Relaxed structures from a DFT study of gaseous In(OiPr); name: isopropoxoindium

They can include metastable forms and fragments. An ion may have rearranged or come apart. Learned potentials proposed many of the starting structures.

The neutral form of In(OiPr) (3 C, 7 H, 1 In and 1 O atoms, singlet), relaxed in ωB97X-D3(BJ):
12
pbc="F F F"
In 1.283 2.728 0.721
C 0.519 -1.248 0.426
C 0.295 -0.029 -0.463
C -1.11 0.541 -0.271
O 1.276 0.938 -0.212
H 1.533 -1.629 0.289
H 0.398 -0.969 1.478
H -0.191 -2.048 0.195
H 0.388 -0.351 -1.513
H -1.25 0.846 0.774
H -1.258 1.414 -0.913
H -1.884 -0.194 -0.511

The cation of In(OiPr) (3 C, 7 H, 1 In and 1 O atoms, charge +1, doublet), relaxed in ωB97X-D3(BJ):
12
pbc="F F F"
In 1.279 2.935 0.895
C 0.289 -1.262 0.662
C 0.375 -0.12 -0.418
C -0.946 0.609 -0.593
O 1.392 0.674 0.03
H 1.244 -1.773 0.756
H -0.017 -0.844 1.621
H -0.474 -1.955 0.304
H 0.713 -0.627 -1.336
H -1.299 1.007 0.364
H -0.844 1.425 -1.314
H -1.712 -0.069 -0.971

The anion of In(OiPr) (3 C, 7 H, 1 In and 1 O atoms, charge -1, doublet), relaxed in ωB97X-D3(BJ):
12
pbc="F F F"
In -0.673 -2.557 -2.116
C 0.564 -0.378 1.203
C -0.217 -0.237 -0.107
C -0.263 1.23 -0.548
O 0.356 -1.022 -1.097
H 0.131 0.233 2.006
H 0.567 -1.424 1.52
H 1.603 -0.068 1.045
H -1.261 -0.55 0.098
H -0.849 1.319 -1.467
H -0.711 1.874 0.219
H 0.753 1.581 -0.757
